Relaxed structures from a DFT study of W(CH3)Br adsorbed on W(110)

They can include metastable forms and reference structures, such as a clean host or a free molecule. Learned potentials proposed many of the starting structures, and made any amorphous part.

A slab (BrCH3W65), relaxed in rev-vdW-DF2 with the first 32 atoms held:
70
Lattice="10.9878 0 0 -3.6626 10.3594 0 0 0 25" pbc="T T F"
W 0 0 6
W 2.747 0 6
W 5.494 0 6
W 8.241 0 6
W -0.916 2.59 6
W 1.831 2.59 6
W 4.578 2.59 6
W 7.325 2.59 6
W -1.831 5.18 6
W 0.916 5.18 6
W 3.663 5.18 6
W 6.41 5.18 6
W -2.747 7.769 6
W 0 7.769 6
W 2.747 7.769 6
W 5.494 7.769 6
W 0.916 1.295 8.243
W 3.663 1.295 8.243
W 6.41 1.295 8.243
W 9.156 1.295 8.243
W 0 3.885 8.243
W 2.747 3.885 8.243
W 5.494 3.885 8.243
W 8.241 3.885 8.243
W -0.916 6.475 8.243
W 1.831 6.475 8.243
W 4.578 6.475 8.243
W 7.325 6.475 8.243
W -1.831 9.064 8.243
W 0.916 9.064 8.243
W 3.663 9.064 8.243
W 6.41 9.064 8.243
W 2.747 0 10.496
W 8.24 0 10.488
W 10.983 0.004 10.491
W 1.826 2.593 10.491
W 4.563 2.568 10.455
W 7.317 2.595 10.499
W 10.058 2.6 10.495
W 0.916 5.18 10.488
W 3.668 5.173 10.495
W 6.412 5.178 10.489
W 9.149 5.186 10.499
W -2.731 7.791 10.455
W 0.006 7.766 10.49
W 2.758 7.762 10.492
W 5.502 7.766 10.495
W 1.837 10.355 10.49
W 3.663 1.293 12.639
W 9.152 1.296 12.647
W -0.002 3.888 12.647
W 1.831 6.471 12.649
W -1.83 9.065 12.639
W 3.666 9.066 12.649
W 0.91 1.299 12.664
W 6.409 1.274 12.653
W 2.726 3.875 12.652
W 5.477 3.862 12.682
W -0.896 6.482 12.653
W 7.341 6.498 12.683
W 0.919 9.062 12.662
W 6.412 9.087 12.652
W 8.243 3.883 12.806
W 4.569 6.481 12.758
W 6.408 5.181 14.622
H 8.93 3.401 14.733
C 8.085 3.996 15.235
Br 4.475 6.549 15.514
H 7.592 3.229 15.865
H 8.641 4.717 15.866

A slab (BrCH3W65), relaxed in rev-vdW-DF2 with the first 32 atoms held:
70
Lattice="10.9878 0 0 -3.6626 10.3594 0 0 0 25" pbc="T T F"
W 0 0 6
W 2.747 0 6
W 5.494 0 6
W 8.241 0 6
W -0.916 2.59 6
W 1.831 2.59 6
W 4.578 2.59 6
W 7.325 2.59 6
W -1.831 5.18 6
W 0.916 5.18 6
W 3.663 5.18 6
W 6.41 5.18 6
W -2.747 7.769 6
W 0 7.769 6
W 2.747 7.769 6
W 5.494 7.769 6
W 0.916 1.295 8.243
W 3.663 1.295 8.243
W 6.41 1.295 8.243
W 9.156 1.295 8.243
W 0 3.885 8.243
W 2.747 3.885 8.243
W 5.494 3.885 8.243
W 8.241 3.885 8.243
W -0.916 6.475 8.243
W 1.831 6.475 8.243
W 4.578 6.475 8.243
W 7.325 6.475 8.243
W -1.831 9.064 8.243
W 0.916 9.064 8.243
W 3.663 9.064 8.243
W 6.41 9.064 8.243
W 8.242 0.026 10.483
W 10.977 0.008 10.502
W -0.91 2.588 10.495
W 1.832 2.584 10.491
W 4.577 2.587 10.487
W 7.345 2.61 10.461
W -1.829 5.191 10.495
W 0.91 5.169 10.496
W 3.665 5.176 10.482
W 6.405 5.184 10.483
W 2.726 7.747 10.454
W -2.747 7.776 10.492
W -0.006 7.775 10.498
W 5.498 7.77 10.483
W 1.83 10.336 10.489
W -0.907 10.354 10.502
W 8.231 3.898 12.629
W 1.837 6.469 12.629
W 3.692 9 12.639
W 0.913 1.291 12.657
W 3.646 1.333 12.665
W 6.382 1.382 12.659
W -0.008 3.877 12.654
W 2.744 3.885 12.661
W 5.475 3.926 12.67
W 4.594 6.445 12.665
W -0.914 6.479 12.656
W 7.324 6.482 12.663
W 6.418 9.028 12.662
W -1.835 9.068 12.66
W 9.122 1.271 12.795
W 0.936 9.091 12.769
W 7.062 0.06 14.638
H 9.832 1.426 14.774
C 8.89 1.008 15.274
Br 1.236 9.38 15.514
H 9.321 0.21 15.913
H 8.555 1.853 15.902

A slab (BrCH3W65), relaxed in rev-vdW-DF2 with the first 32 atoms held:
70
Lattice="10.9878 0 0 -3.6626 10.3594 0 0 0 25" pbc="T T F"
W 0 0 6
W 2.747 0 6
W 5.494 0 6
W 8.241 0 6
W -0.916 2.59 6
W 1.831 2.59 6
W 4.578 2.59 6
W 7.325 2.59 6
W -1.831 5.18 6
W 0.916 5.18 6
W 3.663 5.18 6
W 6.41 5.18 6
W -2.747 7.769 6
W 0 7.769 6
W 2.747 7.769 6
W 5.494 7.769 6
W 0.916 1.295 8.243
W 3.663 1.295 8.243
W 6.41 1.295 8.243
W 9.156 1.295 8.243
W 0 3.885 8.243
W 2.747 3.885 8.243
W 5.494 3.885 8.243
W 8.241 3.885 8.243
W -0.916 6.475 8.243
W 1.831 6.475 8.243
W 4.578 6.475 8.243
W 7.325 6.475 8.243
W -1.831 9.064 8.243
W 0.916 9.064 8.243
W 3.663 9.064 8.243
W 6.41 9.064 8.243
W 2.746 0 10.488
W 5.489 0.004 10.491
W 8.241 0 10.496
W 1.823 2.595 10.499
W 4.564 2.6 10.495
W 7.32 2.593 10.491
W 10.057 2.568 10.455
W -1.825 5.173 10.495
W 0.919 5.178 10.488
W 3.655 5.186 10.499
W 6.41 5.18 10.488
W -2.736 7.762 10.492
W 0.009 7.766 10.495
W 2.763 7.791 10.455
W 5.5 7.765 10.49
W -3.657 10.355 10.49
W 3.658 1.296 12.647
W 9.157 1.293 12.639
W 5.492 3.888 12.648
W 7.325 6.471 12.649
W -1.828 9.066 12.649
W 3.664 9.065 12.639
W 0.915 1.274 12.653
W 6.405 1.299 12.664
W -0.016 3.862 12.683
W 8.22 3.875 12.652
W 1.847 6.498 12.683
W 4.598 6.482 12.653
W 0.918 9.087 12.652
W 6.414 9.061 12.662
W 2.749 3.883 12.806
W -0.924 6.481 12.758
W 0.914 5.18 14.623
H 3.436 3.4 14.731
C 2.594 3.998 15.235
Br -1.02 6.548 15.513
H 2.102 3.232 15.866
H 3.152 4.718 15.863

A slab (BrCH3W65), relaxed in rev-vdW-DF2 with the first 32 atoms held:
70
Lattice="10.9878 0 0 -3.6626 10.3594 0 0 0 25" pbc="T T F"
W 0 0 6
W 2.747 0 6
W 5.494 0 6
W 8.241 0 6
W -0.916 2.59 6
W 1.831 2.59 6
W 4.578 2.59 6
W 7.325 2.59 6
W -1.831 5.18 6
W 0.916 5.18 6
W 3.663 5.18 6
W 6.41 5.18 6
W -2.747 7.769 6
W 0 7.769 6
W 2.747 7.769 6
W 5.494 7.769 6
W 0.916 1.295 8.243
W 3.663 1.295 8.243
W 6.41 1.295 8.243
W 9.156 1.295 8.243
W 0 3.885 8.243
W 2.747 3.885 8.243
W 5.494 3.885 8.243
W 8.241 3.885 8.243
W -0.916 6.475 8.243
W 1.831 6.475 8.243
W 4.578 6.475 8.243
W 7.325 6.475 8.243
W -1.831 9.064 8.243
W 0.916 9.064 8.243
W 3.663 9.064 8.243
W 6.41 9.064 8.243
W 0.003 0.011 10.495
W 8.237 0.004 10.483
W -0.915 2.596 10.492
W 1.826 2.595 10.498
W 4.557 2.567 10.454
W 7.329 2.591 10.483
W 0.924 5.174 10.502
W 3.662 5.156 10.489
W 6.41 5.206 10.483
W 9.146 5.187 10.502
W -2.742 7.768 10.496
W 0.001 7.764 10.491
W 2.746 7.767 10.487
W 5.514 7.79 10.461
W -0.922 10.349 10.496
W 1.833 10.355 10.482
W 3.668 1.29 12.629
W 5.524 3.82 12.639
W 6.4 9.078 12.63
W 0.917 1.3 12.656
W 6.425 1.265 12.665
W 9.155 1.302 12.663
W 8.25 3.849 12.662
W -0.004 3.888 12.66
W -0.918 6.471 12.657
W 1.814 6.513 12.666
W 4.551 6.562 12.659
W -1.839 9.057 12.654
W 0.913 9.065 12.661
W 3.644 9.106 12.67
W 2.767 3.91 12.769
W 7.292 6.45 12.795
W 5.227 5.24 14.638
H 8.002 6.595 14.771
C 7.057 6.184 15.274
Br 3.063 4.203 15.514
H 7.487 5.385 15.912
H 6.728 7.031 15.903

A slab (BrCH3W65), relaxed in rev-vdW-DF2 with the first 32 atoms held:
70
Lattice="10.9878 0 0 -3.6626 10.3594 0 0 0 25" pbc="T T F"
W 0 0 6
W 2.747 0 6
W 5.494 0 6
W 8.241 0 6
W -0.916 2.59 6
W 1.831 2.59 6
W 4.578 2.59 6
W 7.325 2.59 6
W -1.831 5.18 6
W 0.916 5.18 6
W 3.663 5.18 6
W 6.41 5.18 6
W -2.747 7.769 6
W 0 7.769 6
W 2.747 7.769 6
W 5.494 7.769 6
W 0.916 1.295 8.243
W 3.663 1.295 8.243
W 6.41 1.295 8.243
W 9.156 1.295 8.243
W 0 3.885 8.243
W 2.747 3.885 8.243
W 5.494 3.885 8.243
W 8.241 3.885 8.243
W -0.916 6.475 8.243
W 1.831 6.475 8.243
W 4.578 6.475 8.243
W 7.325 6.475 8.243
W -1.831 9.064 8.243
W 0.916 9.064 8.243
W 3.663 9.064 8.243
W 6.41 9.064 8.243
W 0.001 -0.001 10.487
W 2.742 0.007 10.491
W 5.498 0.001 10.495
W 1.822 2.597 10.493
W 4.567 2.589 10.484
W 7.309 2.581 10.475
W 10.06 2.584 10.488
W 0.913 5.193 10.487
W 3.663 5.176 10.488
W 6.413 5.176 10.497
W 9.155 5.171 10.494
W -2.737 7.773 10.491
W 0.013 7.795 10.458
W 2.756 7.765 10.493
W 5.503 7.761 10.492
W 4.584 10.353 10.49
W 6.404 1.276 12.637
W 0.906 9.062 12.637
W 0.918 1.292 12.663
W 3.662 1.295 12.658
W 9.168 1.266 12.658
W 8.255 3.812 12.688
W 2.75 3.885 12.652
W 5.475 3.885 12.668
W -0.895 6.517 12.683
W 1.839 6.465 12.664
W 4.553 6.496 12.65
W 7.333 6.494 12.711
W 6.412 9.044 12.658
W -1.838 9.093 12.666
W 3.666 9.062 12.663
W -0.009 3.885 12.751
W -1.386 5.002 14.644
Br 6.964 4.854 14.941
H 1.082 5.267 15.976
C 0.109 4.781 16.126
H 0.27 3.736 16.438
H -0.413 5.316 16.957
